Relaxed structures: YScGa

Films of YScGa were cut with (001) or (100) faces. Each has the bulk's composition, and bare surfaces. Indices refer to the conventional cell of the ordered crystal (Pnma). The in-plane lattice was held at the bulk's, and all atoms relaxed.

YScGa (Pnma), relaxed in PBEsol:
{"group": "Pnma", "cell": {"a": 7.559, "b": 4.461, "c": 8.162}, "sites": [["Ga", "4c", 0.2217, 0.75, 0.609], ["Sc", "4c", 0.1467, 0.25, 0.4253], ["Y", "4c", 0.0173, 0.25, 0.828]]}

YScGa (Pnma), relaxed in r2SCAN+SOC:
{"group": "Pnma", "cell": {"a": 7.654, "b": 4.527, "c": 8.22}, "sites": [["Ga", "4c", 0.2201, 0.75, 0.6064], ["Sc", "4c", 0.1471, 0.25, 0.424], ["Y", "4c", 0.0171, 0.25, 0.8291]]}

The (001) surface of YScGa (Pnma), 8.2 Å film, relaxed in r2SCAN:
12
Lattice="7.655 0 0 0 4.5275 0 0 0 19.8836" pbc="T T F"
Y 3.907 3.396 6.595
Ga 5.825 1.132 7.133
Sc 1.015 1.132 7.211
Sc 6.555 3.396 8.505
Ga 1.724 3.396 8.696
Y 3.938 1.132 9.338
Y 0.111 1.132 10.545
Ga 5.552 3.396 11.188
Sc 2.727 3.396 11.379
Sc 4.843 1.132 12.673
Ga 1.997 1.132 12.75
Y 0.08 3.396 13.289

The (001) surface of YScGa (Pnma), 8.2 Å film, relaxed in PBEsol:
12
Lattice="7.5586 0 0 0 4.4603 0 0 0 19.8836" pbc="T T F"
Y 3.826 3.345 6.658
Ga 5.739 1.115 7.115
Sc 1.01 1.115 7.228
Sc 6.479 3.345 8.494
Ga 1.715 3.345 8.743
Y 3.906 1.115 9.372
Y 0.127 1.115 10.512
Ga 5.495 3.345 11.141
Sc 2.7 3.345 11.389
Sc 4.789 1.115 12.656
Ga 1.96 1.115 12.769
Y 0.046 3.345 13.226

The (001) surface of YScGa (Pnma), 8.2 Å film, relaxed in r2SCAN+SOC:
12
Lattice="7.6543 0 0 0 4.5264 0 0 0 19.8836" pbc="T T F"
Y 3.907 3.395 6.594
Ga 5.824 1.132 7.133
Sc 1.015 1.132 7.211
Sc 6.555 3.395 8.505
Ga 1.724 3.395 8.696
Y 3.938 1.132 9.338
Y 0.111 1.132 10.546
Ga 5.551 3.395 11.188
Sc 2.728 3.395 11.379
Sc 4.842 1.132 12.673
Ga 1.997 1.132 12.75
Y 0.08 3.395 13.29

The (100) surface of YScGa (Pnma), 7.6 Å film, relaxed in r2SCAN:
12
Lattice="4.5275 0 0 0 8.2186 0 0 0 20.1297" pbc="T T F"
Ga 1.132 3.341 6.864
Sc 3.396 4.72 6.975
Y 3.396 1.564 7.992
Y 1.132 6.601 8.378
Sc 1.132 3.492 9.558
Ga 3.396 4.938 9.923
Ga 1.132 0.828 10.207
Sc 3.396 7.601 10.571
Y 3.396 2.492 11.752
Y 1.132 5.673 12.138
Sc 1.132 0.611 13.155
Ga 3.396 7.451 13.265

The (100) surface of YScGa (Pnma), 7.6 Å film, relaxed in PBEsol:
12
Lattice="4.4603 0 0 0 8.1626 0 0 0 20.1297" pbc="T T F"
Ga 1.115 3.246 6.856
Sc 3.345 4.676 7.019
Y 3.345 1.531 8.047
Y 1.115 6.602 8.399
Sc 1.115 3.489 9.521
Ga 3.345 4.944 9.893
Ga 1.115 0.863 10.237
Sc 3.345 7.57 10.609
Y 3.345 2.521 11.73
Y 1.115 5.612 12.083
Sc 1.115 0.594 13.111
Ga 3.345 7.327 13.274

The (100) surface of YScGa (Pnma), 7.6 Å film, relaxed in r2SCAN+SOC:
12
Lattice="4.5264 0 0 0 8.2204 0 0 0 20.1297" pbc="T T F"
Ga 1.132 3.341 6.865
Sc 3.395 4.72 6.975
Y 3.395 1.564 7.992
Y 1.132 6.603 8.379
Sc 1.132 3.493 9.558
Ga 3.395 4.94 9.923
Ga 1.132 0.83 10.206
Sc 3.395 7.604 10.572
Y 3.395 2.493 11.751
Y 1.132 5.674 12.138
Sc 1.132 0.61 13.154
Ga 3.395 7.451 13.265
